Relaxed crystal structures

TaI2Cl2 (Immm), relaxed in optB86b-vdW:
{"group": "Immm", "cell": {"a": 7.505, "b": 8.179, "c": 9.765}, "sites": [["Ta", "4e", 0.2084, 0, 0], ["I", "4i", 0, 0, 0.2329], ["I", "4j", 0.5, 0, 0.195], ["Cl", "8n", 0.23, 0.2836, 0]]}

K2P2S6 (Immm), relaxed in optB86b-vdW:
{"group": "Immm", "cell": {"a": 9.088, "b": 6.843, "c": 8.114}, "sites": [["P", "4e", 0.1625, 0, 0], ["S", "4i", 0, 0, 0.1945], ["K", "4j", 0.5, 0, 0.259], ["S", "8n", 0.2748, 0.2492, 0]]}

Tl2P2S6 (Immm), relaxed in optB86b-vdW:
{"group": "Immm", "cell": {"a": 9.035, "b": 6.869, "c": 7.813}, "sites": [["P", "4e", 0.1641, 0, 0], ["S", "4i", 0, 0, 0.2013], ["Tl", "4j", 0.5, 0, 0.2642], ["S", "8n", 0.2802, 0.2468, 0]]}

TeI3Br (Immm), relaxed in optB86b-vdW:
{"group": "Immm", "cell": {"a": 8.398, "b": 9.443, "c": 9.647}, "sites": [["Te", "4e", 0.2524, 0, 0], ["I", "4i", 0, 0, 0.2203], ["Br", "4j", 0.5, 0, 0.2045], ["I", "8n", 0.2474, 0.3096, 0]]}

Li3BiH (Immm), relaxed in optB86b-vdW:
{"group": "Immm", "cell": {"a": 8.5, "b": 5.94, "c": 6.847}, "sites": [["H", "4e", 0.1394, 0, 0], ["Li", "4i", 0, 0, 0.1894], ["Bi", "4j", 0.5, 0, 0.2524], ["Li", "8n", 0.2505, 0.2391, 0]]}

Li2MgBiH (Immm), relaxed in optB86b-vdW:
{"group": "Immm", "cell": {"a": 7.11, "b": 5.926, "c": 8.305}, "sites": [["H", "4e", 0.1612, 0, 0], ["Mg", "4i", 0, 0, 0.1929], ["Bi", "4j", 0.5, 0, 0.279], ["Li", "8n", 0.2938, 0.2512, 0]]}

Na2SnOTe (Immm), relaxed in optB86b-vdW:
{"group": "Immm", "cell": {"a": 8.774, "b": 6.644, "c": 8.54}, "sites": [["O", "4e", 0.149, 0, 0], ["Sn", "4i", 0, 0, 0.1879], ["Te", "4j", 0.5, 0, 0.2703], ["Na", "8n", 0.3063, 0.2509, 0]]}

Sn(NH2)Br (Immm), relaxed in optB86b-vdW:
{"group": "Immm", "cell": {"a": 6.951, "b": 5.88, "c": 9.325}, "sites": [["N", "4e", 0.1991, 0, 0], ["Sn", "4i", 0, 0, 0.1912], ["Br", "4j", 0.5, 0, 0.3053], ["H", "8n", 0.2888, 0.1392, 0]]}

Sn(NH2)I (Immm), relaxed in optB86b-vdW:
{"group": "Immm", "cell": {"a": 7.116, "b": 6.291, "c": 10.014}, "sites": [["N", "4e", 0.1951, 0, 0], ["Sn", "4i", 0, 0, 0.1788], ["I", "4j", 0.5, 0, 0.3017], ["H", "8n", 0.2829, 0.1298, 0]]}

SnPH2I (Immm), relaxed in optB86b-vdW:
{"group": "Immm", "cell": {"a": 7.395, "b": 6.215, "c": 10.62}, "sites": [["P", "4e", 0.217, 0, 0], ["Sn", "4i", 0, 0, 0.2064], ["I", "4j", 0.5, 0, 0.3101], ["H", "8n", 0.3422, 0.1744, 0]]}

Sb(NH2)Se (Immm), relaxed in r2SCAN+rVV10:
{"group": "Immm", "cell": {"a": 5.974, "b": 5.541, "c": 9.931}, "sites": [["N", "4e", 0.2187, 0, 0], ["Sb", "4i", 0, 0, 0.1799], ["Se", "4j", 0.5, 0, 0.3027], ["H", "8n", 0.3192, 0.1483, 0]]}

Sb(NH2)S (Immm), relaxed in optB86b-vdW:
{"group": "Immm", "cell": {"a": 5.894, "b": 5.31, "c": 9.662}, "sites": [["N", "4e", 0.2222, 0, 0], ["Sb", "4i", 0, 0, 0.1862], ["S", "4j", 0.5, 0, 0.3036], ["H", "8n", 0.3243, 0.1566, 0]]}

Sb(NH2)S (Immm), relaxed in HSE06+D3:
{"group": "Immm", "cell": {"a": 5.821, "b": 5.231, "c": 9.244}, "sites": [["N", "4e", 0.221, 0, 0], ["Sb", "4i", 0, 0, 0.1911], ["S", "4j", 0.5, 0, 0.3067], ["H", "8n", 0.323, 0.1568, 0]]}

Bi(NH2)Se (Immm), relaxed in optB86b-vdW:
{"group": "Immm", "cell": {"a": 5.932, "b": 5.74, "c": 10.604}, "sites": [["N", "4e", 0.2287, 0, 0], ["Bi", "4i", 0, 0, 0.18], ["Se", "4j", 0.5, 0, 0.3037], ["H", "8n", 0.3309, 0.1443, 0]]}

Na2SnOTe (Immm), relaxed in r2SCAN:
{"group": "Immm", "cell": {"a": 8.872, "b": 6.627, "c": 8.548}, "sites": [["O", "4e", 0.1463, 0, 0], ["Sn", "4i", 0, 0, 0.1861], ["Te", "4j", 0.5, 0, 0.2688], ["Na", "8n", 0.3081, 0.2443, 0]]}

Bi(NH2)S (Immm), relaxed in optB86b-vdW:
{"group": "Immm", "cell": {"a": 5.852, "b": 5.496, "c": 10.263}, "sites": [["N", "4e", 0.2297, 0, 0], ["Bi", "4i", 0, 0, 0.1857], ["S", "4j", 0.5, 0, 0.3034], ["H", "8n", 0.333, 0.1508, 0]]}
